Relaxed structures from a DFT study of these cases:
- RuO4 adsorbed on a full inhibitor layer of HCOOH (bound by HCOOH + OH* → CHO2* + H2O; 4.1 per nm²) on amorphous SiO2 with 4.1 OH per nm²
- the reaction [CO2]H* + RuO4 → [CO2]ORuO2(OH)* at a full inhibitor layer of HCOOH (bound by HCOOH + OH* → CHO2* + H2O; 4.1 per nm²) on amorphous SiO2 with 4.1 OH per nm²
- RuO4 adsorbed on a full inhibitor layer of HCOOH (bound by HCOOH + OH* → CHO2* + H2O; 4.1 per nm²), less one molecule per cell, on amorphous SiO2 with 4.1 OH per nm²
- the reaction [CO2]H* + RuO4 → [CO2]ORuO2(OH)* at a full inhibitor layer of HCOOH (bound by HCOOH + OH* → CHO2* + H2O; 4.1 per nm²), less one molecule per cell, on amorphous SiO2 with 4.1 OH per nm²
- the reaction O-H* + RuO4 → O-RuO3(OH)* at a full inhibitor layer of HCOOH (bound by HCOOH + OH* → CHO2* + H2O; 4.1 per nm²), less one molecule per cell, on amorphous SiO2 with 4.1 OH per nm²

They can include metastable forms and reference structures, such as a clean host or a free molecule. Learned potentials proposed many of the starting structures, and made any amorphous part.

A slab (C5H12O69RuSi29), relaxed in r2SCAN+rVV10 with the first 34 atoms held:
116
Lattice="12.0481 0 0 -0.1842 12.0409 0 0 0 27.5" pbc="T T F"
H 6.495 8.504 6
H 1.397 2.37 6.221
H 5.891 4.253 6.189
H 11.44 11.547 6.235
O 0.269 11.591 6.618
O 0.771 2.226 6.933
O 8.161 3.645 7.092
H 10.633 4.226 7.212
Si 6.606 3.958 7.436
Si 6.571 8.685 7.449
Si 0.771 0.764 7.654
O 7.192 10.182 7.743
H 2.94 4.14 7.884
Si 9.444 3.98 8.027
O 5.941 2.668 8.148
O 7.549 7.546 8.092
O 5.076 8.57 8.086
O 2.237 0.405 8.21
O 6.488 5.182 8.481
O 9.145 0.083 8.704
O 11.695 0.874 8.784
O 9.067 5.368 8.81
O 3.884 10.753 8.875
O 9.703 2.679 8.951
Si 7.654 6.183 8.968
Si 7.948 10.878 9
Si 3.326 0.06 9.347
Si 10.2 1.178 9.301
Si 4.285 9.267 9.312
O 8.806 9.659 9.647
O 2.968 8.441 9.835
O 6.863 11.426 10.101
O 5.329 9.28 10.562
O 2.308 11.819 10.685
Si 3.012 4.302 9.324
O 3.042 5.899 9.433
O 4.475 1.16 9.659
Si 5.356 2.517 9.664
O 4.371 3.741 9.988
O 1.79 3.625 10.148
O 7.321 6.433 10.532
Si 2.856 7.014 10.554
O 6.522 2.641 10.8
O 10.317 1.087 10.906
O 1.4 6.766 11.224
Si 9.203 9.481 11.218
O 11.72 3.256 11.54
O 10.685 10.005 11.508
O 4.128 7.025 11.574
Si 1.288 3.313 11.659
O 8.999 7.969 11.728
Si 7.103 11.482 11.706
O 9.032 3.184 11.757
Si 10.438 2.361 11.91
Si 4.958 8.395 11.912
Si 7.594 2.461 11.997
Si 7.661 7.085 11.965
Si 1.996 0.287 12.136
O 7.895 0.877 12.088
O 8.187 10.376 12.089
O 1.959 1.924 12.188
O 0.305 11.824 12.334
O 6.395 7.962 12.512
O 1.653 4.582 12.639
Si 1.144 6.137 12.698
O 5.854 11.257 12.716
Si 11.418 10.615 12.817
O 3.973 9.245 12.863
O 7.975 5.995 13.117
O 2.748 11.602 13.246
O 11.662 6.194 13.256
O 10.676 1.843 13.415
O 0.231 9.369 13.371
O 7.138 2.838 13.516
O 1.916 7.197 13.662
O 4.12 3.409 13.839
O 10.331 11.255 13.865
Si 3.333 10.263 13.955
Si 1.145 8.467 14.357
Si 5.883 11.303 14.351
Si 10.233 0.702 14.456
Si 8.341 6.142 14.688
O 6.128 0.786 14.843
O 8.695 1.003 14.845
Si 7.321 1.856 14.795
Si 11.25 6.545 14.802
O 7.172 10.379 14.816
O 9.709 7.002 14.854
O 2.297 9.447 14.894
O 4.534 10.686 14.941
O 1.812 2.599 15.054
Ru 3.2 3.532 15.244
O 5.676 5.439 15.295
O 7.176 7.096 15.427
O 0.108 7.766 15.394
O 0.713 11.873 15.443
O 8.649 4.78 15.453
O 2.735 5.122 15.542
O 11.608 5.173 15.62
C 5.954 6.574 15.586
H 7.943 4.213 15.817
O 11.023 0.92 15.886
H 5.251 7.3 16.016
O 7.175 2.782 16.141
C 7.639 10.331 16.08
C 0.224 0.516 16.167
H 8.472 9.62 16.15
O 4.079 2.929 16.548
C 11.304 4.695 16.847
O 7.205 10.981 16.988
H 0.536 0.891 17.147
O 11.805 3.701 17.273
C 6.789 2.418 17.413
H 10.565 5.301 17.391
H 6.442 1.378 17.47
O 6.853 3.194 18.307

A slab (C5H12O69RuSi29), relaxed in r2SCAN+rVV10 with the first 34 atoms held:
116
Lattice="12.0481 0 0 -0.1842 12.0409 0 0 0 27.5" pbc="T T F"
H 6.495 8.504 6
H 1.397 2.37 6.221
H 5.891 4.253 6.189
H 11.44 11.547 6.235
O 0.269 11.591 6.618
O 0.771 2.226 6.933
O 8.161 3.645 7.092
H 10.633 4.226 7.212
Si 6.606 3.958 7.436
Si 6.571 8.685 7.449
Si 0.771 0.764 7.654
O 7.192 10.182 7.743
H 2.94 4.14 7.884
Si 9.444 3.98 8.027
O 5.941 2.668 8.148
O 7.549 7.546 8.092
O 5.076 8.57 8.086
O 2.237 0.405 8.21
O 6.488 5.182 8.481
O 9.145 0.083 8.704
O 11.695 0.874 8.784
O 9.067 5.368 8.81
O 3.884 10.753 8.875
O 9.703 2.679 8.951
Si 7.654 6.183 8.968
Si 7.948 10.878 9
Si 3.326 0.06 9.347
Si 10.2 1.178 9.301
Si 4.285 9.267 9.312
O 8.806 9.659 9.647
O 2.968 8.441 9.835
O 6.863 11.426 10.101
O 5.329 9.28 10.562
O 2.308 11.819 10.685
Si 3.011 4.301 9.327
O 3.026 5.898 9.443
O 4.475 1.162 9.661
Si 5.358 2.519 9.666
O 4.375 3.745 9.989
O 1.795 3.612 10.152
O 7.31 6.438 10.527
Si 2.851 7.017 10.564
O 6.523 2.64 10.806
O 10.322 1.091 10.907
Si 9.205 9.475 11.216
O 1.401 6.767 11.252
O 10.691 9.994 11.503
O 11.728 3.261 11.55
O 4.129 7.026 11.576
Si 1.297 3.31 11.666
O 8.997 7.963 11.724
Si 7.108 11.48 11.706
O 9.037 3.182 11.768
Si 10.445 2.361 11.914
Si 4.959 8.398 11.913
Si 7.597 2.459 12.003
Si 7.655 7.084 11.961
Si 1.999 0.284 12.138
O 7.902 0.875 12.088
O 8.196 10.377 12.089
O 1.963 1.921 12.205
O 0.307 11.821 12.327
O 6.396 7.97 12.512
O 1.676 4.573 12.649
Si 1.158 6.126 12.728
O 5.861 11.254 12.719
Si 11.431 10.602 12.808
O 3.971 9.249 12.86
O 7.951 5.981 13.099
O 11.689 6.153 13.314
O 0.258 9.361 13.35
O 2.752 11.604 13.25
O 10.694 1.833 13.417
O 7.142 2.826 13.525
O 1.934 7.189 13.687
O 4.118 3.364 13.892
O 10.345 11.239 13.865
Si 3.339 10.264 13.959
Si 10.248 0.687 14.448
Si 1.157 8.467 14.361
Si 5.897 11.292 14.355
Si 8.342 6.131 14.667
O 8.716 0.995 14.849
Si 7.339 1.848 14.805
Si 11.233 6.57 14.836
O 9.691 7.02 14.792
O 7.176 10.353 14.817
O 6.149 0.773 14.853
O 2.306 9.449 14.9
O 4.541 10.687 14.944
O 1.811 2.626 15.165
Ru 3.22 3.543 15.302
O 5.679 5.379 15.342
O 8.661 4.751 15.395
O 7.165 7.053 15.427
O 0.104 7.793 15.395
O 0.724 11.826 15.396
O 2.774 5.143 15.566
C 5.957 6.517 15.624
O 11.52 5.2 15.721
H 7.96 4.228 15.822
O 11.052 0.89 15.885
H 5.261 7.235 16.078
C 7.654 10.3 16.077
C 0.227 0.41 16.16
O 7.196 2.759 16.161
H 8.456 9.554 16.152
O 4.097 2.962 16.615
C 11.131 5.129 17.014
O 7.256 10.981 16.979
H 0.52 0.664 17.187
C 6.829 2.355 17.429
H 11.329 4.128 17.421
H 6.511 1.305 17.464
O 10.645 6.038 17.618
O 6.879 3.109 18.341

A slab (C5H12O65Si29), relaxed in r2SCAN+rVV10 with the first 34 atoms held:
111
Lattice="12.0481 0 0 -0.1842 12.0409 0 0 0 25" pbc="T T F"
H 6.495 8.504 6
H 1.397 2.37 6.221
H 5.891 4.253 6.189
H 11.44 11.547 6.235
O 0.269 11.591 6.618
O 0.771 2.226 6.933
O 8.161 3.645 7.092
H 10.633 4.226 7.212
Si 6.606 3.958 7.436
Si 6.571 8.685 7.449
Si 0.771 0.764 7.654
O 7.192 10.182 7.744
H 2.94 4.14 7.884
Si 9.444 3.98 8.027
O 5.941 2.668 8.148
O 7.549 7.546 8.092
O 5.076 8.57 8.086
O 2.237 0.405 8.21
O 6.488 5.182 8.481
O 9.145 0.083 8.704
O 11.695 0.874 8.784
O 9.067 5.368 8.81
O 3.884 10.753 8.875
O 9.703 2.679 8.951
Si 7.654 6.183 8.968
Si 7.948 10.878 9.001
Si 3.326 0.06 9.347
Si 10.2 1.178 9.301
Si 4.285 9.267 9.312
O 8.806 9.659 9.647
O 2.968 8.441 9.835
O 6.863 11.426 10.101
O 5.329 9.28 10.562
O 2.308 11.819 10.685
Si 2.988 4.288 9.334
O 2.938 5.882 9.484
O 4.47 1.169 9.66
Si 5.353 2.527 9.665
O 4.374 3.761 9.979
O 1.796 3.546 10.149
O 7.316 6.433 10.529
Si 2.828 7.027 10.588
O 6.52 2.648 10.807
O 10.325 1.09 10.904
Si 9.212 9.478 11.214
O 1.399 6.832 11.336
O 10.699 9.988 11.502
O 11.739 3.256 11.58
O 4.137 7.019 11.561
Si 1.312 3.297 11.684
O 9.003 7.966 11.717
Si 7.112 11.477 11.704
O 9.043 3.178 11.763
Si 10.452 2.356 11.916
Si 4.961 8.388 11.907
Si 7.602 2.46 11.995
Si 7.662 7.087 11.958
Si 2.01 0.28 12.144
O 7.896 0.875 12.083
O 8.21 10.385 12.088
O 1.974 1.911 12.233
O 0.321 11.802 12.319
O 6.403 7.974 12.504
O 1.73 4.582 12.607
O 5.869 11.236 12.718
Si 1.192 6.107 12.785
Si 11.451 10.585 12.803
O 3.971 9.22 12.871
O 7.969 6.001 13.108
O 2.783 11.587 13.228
O 0.284 9.337 13.33
O 10.673 1.801 13.407
O 11.728 6.097 13.41
O 7.15 2.82 13.523
O 1.954 7.157 13.777
O 10.387 11.212 13.89
Si 3.352 10.258 13.954
Si 1.17 8.47 14.375
Si 5.908 11.278 14.352
Si 10.256 0.664 14.452
Si 8.333 6.2 14.676
O 6.158 0.759 14.847
O 8.717 0.963 14.848
Si 7.349 1.83 14.793
O 9.707 7.056 14.798
O 7.199 10.353 14.811
Si 11.243 6.598 14.891
O 2.298 9.481 14.909
O 4.559 10.661 14.942
O 5.546 5.703 15.116
O 1.027 0.218 15.241
O 0.268 3.594 15.175
O 8.609 4.835 15.45
O 7.201 7.196 15.394
O 0.098 7.844 15.421
C 5.921 6.789 15.46
H 7.898 4.277 15.807
O 11.034 0.906 15.898
H 5.277 7.578 15.874
C 11.704 4.149 16.042
C 0.306 0.718 16.057
O 7.201 2.757 16.143
O 11.377 5.447 16.056
H 8.52 9.61 16.133
C 7.675 10.306 16.07
H 0.633 1.068 17.045
H 11.344 3.663 16.959
O 7.236 10.95 16.981
H 6.569 1.281 17.447
C 6.824 2.349 17.403
O 6.799 3.116 18.308

A slab (C5H12O69RuSi29), relaxed in r2SCAN+rVV10 with the first 34 atoms held:
116
Lattice="12.0481 0 0 -0.1842 12.0409 0 0 0 27.5" pbc="T T F"
H 6.495 8.504 6
H 1.397 2.37 6.221
H 5.891 4.253 6.189
H 11.44 11.547 6.235
O 0.269 11.591 6.618
O 0.771 2.226 6.933
O 8.161 3.645 7.092
H 10.633 4.226 7.212
Si 6.606 3.958 7.436
Si 6.571 8.685 7.449
Si 0.771 0.764 7.654
O 7.192 10.182 7.743
H 2.94 4.14 7.884
Si 9.444 3.98 8.027
O 5.941 2.668 8.148
O 7.549 7.546 8.092
O 5.076 8.57 8.086
O 2.237 0.405 8.21
O 6.488 5.182 8.481
O 9.145 0.083 8.704
O 11.695 0.874 8.784
O 9.067 5.368 8.81
O 3.884 10.753 8.875
O 9.703 2.679 8.951
Si 7.654 6.183 8.968
Si 7.948 10.878 9
Si 3.326 0.06 9.347
Si 10.2 1.178 9.301
Si 4.285 9.267 9.312
O 8.806 9.659 9.647
O 2.968 8.441 9.835
O 6.863 11.426 10.101
O 5.329 9.28 10.562
O 2.308 11.819 10.685
Si 2.997 4.29 9.328
O 2.962 5.885 9.466
O 4.472 1.168 9.662
Si 5.355 2.525 9.667
O 4.377 3.759 9.982
O 1.8 3.548 10.133
O 7.322 6.418 10.536
Si 2.832 7.021 10.577
O 6.515 2.651 10.819
O 10.314 1.087 10.908
Si 9.203 9.474 11.217
O 1.401 6.804 11.307
O 11.733 3.254 11.55
O 10.691 9.977 11.517
O 4.136 7.017 11.557
Si 1.306 3.295 11.659
O 8.991 7.963 11.725
Si 7.107 11.485 11.702
O 9.038 3.18 11.771
Si 10.447 2.361 11.909
Si 4.953 8.389 11.903
Si 7.592 2.471 12.016
Si 7.651 7.08 11.966
Si 2.002 0.275 12.14
O 7.88 0.883 12.105
O 8.207 10.394 12.085
O 1.956 1.908 12.224
O 0.314 11.795 12.322
O 6.4 7.988 12.49
O 1.706 4.568 12.598
O 5.847 11.239 12.691
Si 1.188 6.104 12.769
Si 11.437 10.586 12.816
O 3.965 9.222 12.869
O 7.924 6.016 13.153
O 2.766 11.586 13.236
O 11.705 6.118 13.347
O 10.698 1.837 13.416
O 0.252 9.345 13.379
O 7.16 2.858 13.545
O 1.949 7.175 13.732
O 10.372 11.24 13.888
Si 3.342 10.253 13.955
Si 5.895 11.303 14.323
Si 10.253 0.692 14.449
Si 1.167 8.452 14.382
Si 8.242 6.341 14.716
O 6.148 0.785 14.8
O 8.723 1.001 14.848
Si 7.344 1.859 14.812
Si 11.204 6.593 14.829
O 9.686 7.096 14.762
O 7.214 10.418 14.771
O 2.297 9.466 14.913
O 4.558 10.672 14.93
O 5.327 6.343 15.025
O 1.013 0.104 15.302
C 5.885 7.375 15.291
O 7.212 7.547 15.268
O 0.107 7.778 15.418
O 1.27 4.617 15.489
H 5.37 8.296 15.595
O 8.198 5.071 15.668
O 11.044 0.915 15.895
O 11.217 5.314 15.885
C 7.692 10.342 16.026
C 0.276 0.582 16.119
C 0.227 4.512 16.07
H 8.598 9.726 16.056
O 7.186 2.652 16.234
H 6.331 5.168 16.473
H -0.002 3.749 16.826
O 7.19 10.882 16.972
H 0.56 0.804 17.155
H 6.48 1.056 17.351
C 6.892 2.071 17.424
O 6.478 5.3 17.429
O 9.148 6.643 17.547
O 9.446 3.934 17.587
Ru 8.337 5.183 17.744
O 7.081 2.658 18.448
O 7.916 5.192 19.37

A slab (C5H12O69RuSi29), relaxed in r2SCAN+rVV10 with the first 34 atoms held:
116
Lattice="12.0481 0 0 -0.1842 12.0409 0 0 0 27.5" pbc="T T F"
H 6.495 8.504 6
H 1.397 2.37 6.221
H 5.891 4.253 6.189
H 11.44 11.547 6.235
O 0.269 11.591 6.618
O 0.771 2.226 6.933
O 8.161 3.645 7.092
H 10.633 4.226 7.212
Si 6.606 3.958 7.436
Si 6.571 8.685 7.449
Si 0.771 0.764 7.654
O 7.192 10.182 7.743
H 2.94 4.14 7.884
Si 9.444 3.98 8.027
O 5.941 2.668 8.148
O 7.549 7.546 8.092
O 5.076 8.57 8.086
O 2.237 0.405 8.21
O 6.488 5.182 8.481
O 9.145 0.083 8.704
O 11.695 0.874 8.784
O 9.067 5.368 8.81
O 3.884 10.753 8.875
O 9.703 2.679 8.951
Si 7.654 6.183 8.968
Si 7.948 10.878 9
Si 3.326 0.06 9.347
Si 10.2 1.178 9.301
Si 4.285 9.267 9.312
O 8.806 9.659 9.647
O 2.968 8.441 9.835
O 6.863 11.426 10.101
O 5.329 9.28 10.562
O 2.308 11.819 10.685
Si 2.997 4.29 9.328
O 2.964 5.884 9.465
O 4.472 1.168 9.662
Si 5.355 2.525 9.667
O 4.376 3.758 9.981
O 1.8 3.548 10.132
O 7.322 6.418 10.535
Si 2.833 7.02 10.576
O 6.516 2.651 10.817
O 10.315 1.088 10.908
Si 9.203 9.474 11.217
O 1.401 6.802 11.304
O 10.691 9.977 11.518
O 11.733 3.255 11.55
O 4.136 7.017 11.557
Si 1.306 3.295 11.659
O 8.991 7.963 11.724
Si 7.107 11.484 11.702
O 9.038 3.181 11.771
Si 10.447 2.362 11.91
Si 4.953 8.388 11.903
Si 7.592 2.471 12.015
Si 7.651 7.08 11.966
Si 2.001 0.274 12.141
O 7.879 0.883 12.105
O 8.207 10.394 12.085
O 1.955 1.906 12.223
O 0.315 11.791 12.323
O 6.4 7.988 12.49
O 1.709 4.568 12.597
O 5.847 11.237 12.691
Si 1.189 6.103 12.766
Si 11.435 10.586 12.818
O 3.965 9.222 12.868
O 7.925 6.016 13.152
O 2.766 11.585 13.235
O 11.708 6.113 13.347
O 10.698 1.838 13.417
O 0.244 9.344 13.386
O 7.157 2.86 13.544
O 1.95 7.177 13.727
O 10.37 11.243 13.887
Si 3.342 10.253 13.954
Si 5.895 11.303 14.322
Si 10.25 0.694 14.45
Si 1.166 8.45 14.382
Si 8.245 6.339 14.715
O 6.145 0.786 14.795
O 8.719 1.007 14.847
Si 7.34 1.862 14.812
Si 11.208 6.587 14.83
O 9.69 7.09 14.762
O 7.214 10.42 14.772
O 2.295 9.467 14.912
O 4.558 10.671 14.93
O 5.331 6.349 15.025
O 1.013 0.123 15.298
C 5.892 7.38 15.293
O 7.219 7.548 15.268
O 0.111 7.771 15.42
O 1.275 4.61 15.493
H 5.38 8.302 15.6
O 8.199 5.068 15.665
O 11.038 0.911 15.899
O 11.219 5.305 15.883
C 7.69 10.351 16.029
C 0.27 0.579 16.122
C 0.23 4.504 16.071
H 8.595 9.733 16.065
O 7.175 2.653 16.234
H 6.335 5.171 16.472
H -0.001 3.741 16.825
O 7.187 10.897 16.971
H 0.548 0.781 17.164
H 6.399 1.08 17.334
C 6.847 2.077 17.418
O 6.48 5.299 17.428
O 9.156 6.633 17.546
O 9.438 3.919 17.587
Ru 8.339 5.177 17.743
O 7.045 2.652 18.447
O 7.916 5.187 19.368

A slab (C5H12O65Si29), relaxed in r2SCAN+rVV10 with the first 34 atoms held:
111
Lattice="12.0481 0 0 -0.1842 12.0409 0 0 0 25" pbc="T T F"
H 6.495 8.504 6
H 1.397 2.37 6.221
H 5.891 4.253 6.189
H 11.44 11.547 6.235
O 0.269 11.591 6.618
O 0.771 2.226 6.933
O 8.161 3.645 7.092
H 10.633 4.226 7.212
Si 6.606 3.958 7.436
Si 6.571 8.685 7.449
Si 0.771 0.764 7.654
O 7.192 10.182 7.744
H 2.94 4.14 7.884
Si 9.444 3.98 8.027
O 5.941 2.668 8.148
O 7.549 7.546 8.092
O 5.076 8.57 8.086
O 2.237 0.405 8.21
O 6.488 5.182 8.481
O 9.145 0.083 8.704
O 11.695 0.874 8.784
O 9.067 5.368 8.81
O 3.884 10.753 8.875
O 9.703 2.679 8.951
Si 7.654 6.183 8.968
Si 7.948 10.878 9.001
Si 3.326 0.06 9.347
Si 10.2 1.178 9.301
Si 4.285 9.267 9.312
O 8.806 9.659 9.647
O 2.968 8.441 9.835
O 6.863 11.426 10.101
O 5.329 9.28 10.562
O 2.308 11.819 10.685
Si 3.001 4.297 9.332
O 2.98 5.891 9.474
O 4.47 1.167 9.659
Si 5.354 2.521 9.66
O 4.376 3.753 9.984
O 1.799 3.584 10.157
O 7.316 6.451 10.521
Si 2.845 7.026 10.584
O 6.527 2.638 10.789
O 10.336 1.097 10.905
Si 9.197 9.474 11.217
O 1.411 6.803 11.319
O 10.685 9.991 11.494
O 11.735 3.276 11.568
O 4.135 7.029 11.578
Si 1.306 3.305 11.678
O 9.009 7.962 11.74
Si 7.103 11.484 11.708
O 9.041 3.17 11.761
Si 10.456 2.364 11.919
Si 4.973 8.396 11.92
Si 7.598 2.454 11.984
Si 7.666 7.082 11.961
Si 2.006 0.28 12.14
O 7.916 0.874 12.077
O 8.187 10.374 12.087
O 1.963 1.915 12.225
O 0.317 11.802 12.308
O 6.41 7.957 12.505
O 1.714 4.568 12.647
O 5.855 11.291 12.724
Si 1.191 6.109 12.774
Si 11.444 10.587 12.787
O 3.992 9.235 12.886
O 7.97 5.925 13.039
O 2.771 11.59 13.228
O 0.279 9.341 13.315
O 10.743 1.799 13.402
O 11.727 6.105 13.39
O 7.087 2.828 13.489
O 1.947 7.162 13.772
O 10.39 11.216 13.881
Si 3.363 10.273 13.964
Si 10.271 0.672 14.437
Si 1.16 8.478 14.365
Si 5.905 11.344 14.365
O 9.321 4.21 14.481
Si 8.602 5.65 14.486
O 8.741 1.021 14.814
Si 7.374 1.883 14.784
O 7.218 10.448 14.787
O 6.172 0.826 14.863
Si 11.284 6.536 14.908
O 9.692 6.786 14.906
O 2.289 9.488 14.901
O 4.551 10.727 14.948
O 1.063 0.292 15.261
H 9.567 3.83 15.348
O 0.066 7.849 15.396
O 6.687 7.712 15.487
O 7.417 5.592 15.657
O 11.028 0.85 15.906
O 11.726 5.26 15.886
C 6.627 6.624 15.986
C 7.685 10.31 16.043
C 0.28 0.61 16.113
H 8.525 9.604 16.058
O 7.223 2.741 16.189
H 5.917 6.336 16.772
O 9.282 3.237 16.96
O 7.252 10.893 16.995
C 8.093 3.099 17.121
H 0.536 0.744 17.172
C 11.46 5.283 17.21
H 11.876 4.396 17.701
O 10.848 6.153 17.758
H 7.597 3.274 18.082

A slab (C5H12O69RuSi29), relaxed in r2SCAN+rVV10 with the first 34 atoms held:
116
Lattice="12.0481 0 0 -0.1842 12.0409 0 0 0 27.5" pbc="T T F"
H 6.495 8.504 6
H 1.397 2.37 6.221
H 5.891 4.253 6.189
H 11.44 11.547 6.235
O 0.269 11.591 6.618
O 0.771 2.226 6.933
O 8.161 3.645 7.092
H 10.633 4.226 7.212
Si 6.606 3.958 7.436
Si 6.571 8.685 7.449
Si 0.771 0.764 7.654
O 7.192 10.182 7.743
H 2.94 4.14 7.884
Si 9.444 3.98 8.027
O 5.941 2.668 8.148
O 7.549 7.546 8.092
O 5.076 8.57 8.086
O 2.237 0.405 8.21
O 6.488 5.182 8.481
O 9.145 0.083 8.704
O 11.695 0.874 8.784
O 9.067 5.368 8.81
O 3.884 10.753 8.875
O 9.703 2.679 8.951
Si 7.654 6.183 8.968
Si 7.948 10.878 9
Si 3.326 0.06 9.347
Si 10.2 1.178 9.301
Si 4.285 9.267 9.312
O 8.806 9.659 9.647
O 2.968 8.441 9.835
O 6.863 11.426 10.101
O 5.329 9.28 10.562
O 2.308 11.819 10.685
Si 3.004 4.299 9.33
O 2.988 5.893 9.477
O 4.472 1.166 9.66
Si 5.356 2.522 9.666
O 4.376 3.753 9.978
O 1.797 3.59 10.15
O 7.302 6.464 10.512
Si 2.837 7.028 10.583
O 6.517 2.648 10.811
O 10.317 1.084 10.904
Si 9.2 9.48 11.213
O 1.387 6.812 11.289
O 11.715 3.259 11.527
O 10.693 9.989 11.468
O 4.119 7.039 11.59
Si 1.283 3.304 11.661
O 9.008 7.969 11.734
Si 7.101 11.483 11.712
O 9.033 3.165 11.782
Si 10.445 2.351 11.915
Si 7.672 7.081 11.947
Si 4.973 8.398 11.925
Si 7.586 2.454 12.01
Si 2.008 0.29 12.138
O 7.905 0.876 12.071
O 8.195 10.379 12.09
O 1.96 1.927 12.221
O 0.316 11.814 12.282
O 6.408 7.937 12.523
O 1.629 4.582 12.634
Si 1.115 6.126 12.737
O 5.868 11.282 12.747
Si 11.465 10.582 12.752
O 4.002 9.24 12.896
O 8.01 5.91 12.995
O 4.551 4.514 13.14
O 2.763 11.587 13.226
O 11.644 6.168 13.329
O 0.315 9.342 13.26
O 10.766 1.793 13.394
O 7.106 2.806 13.533
O 1.909 7.145 13.746
O 10.426 11.191 13.866
Si 3.358 10.274 13.969
Si 1.147 8.476 14.345
Si 10.307 0.647 14.417
Si 5.91 11.337 14.392
Si 8.547 5.638 14.483
O 9.239 4.195 14.561
Ru 4.167 4.886 14.72
O 8.767 0.952 14.76
Si 7.42 1.846 14.814
O 7.19 10.404 14.835
O 6.197 0.814 14.902
Si 11.233 6.554 14.873
O 9.632 6.768 14.936
O 2.28 9.475 14.893
O 4.537 10.74 14.957
O 1.112 0.443 15.202
O 5.102 6.499 15.24
H 9.578 3.867 15.422
O 0.015 7.872 15.351
O 2.684 4.922 15.498
O 7.196 5.656 15.454
C 6.362 6.728 15.588
O 5.18 3.751 15.789
O 11.726 5.255 15.781
O 11.054 0.822 15.89
O 6.722 7.802 15.97
C 0.322 0.679 16.075
H 5.951 4.225 16.137
H 8.561 9.627 16.084
C 7.772 10.387 16.054
O 7.471 2.623 16.276
O 9.55 3.14 16.969
O 7.477 11.116 16.957
H 0.586 0.808 17.132
C 11.672 5.27 17.132
C 8.426 2.764 17.193
H 0.138 4.393 17.543
O 11.13 6.121 17.772
H 8.06 2.535 18.2
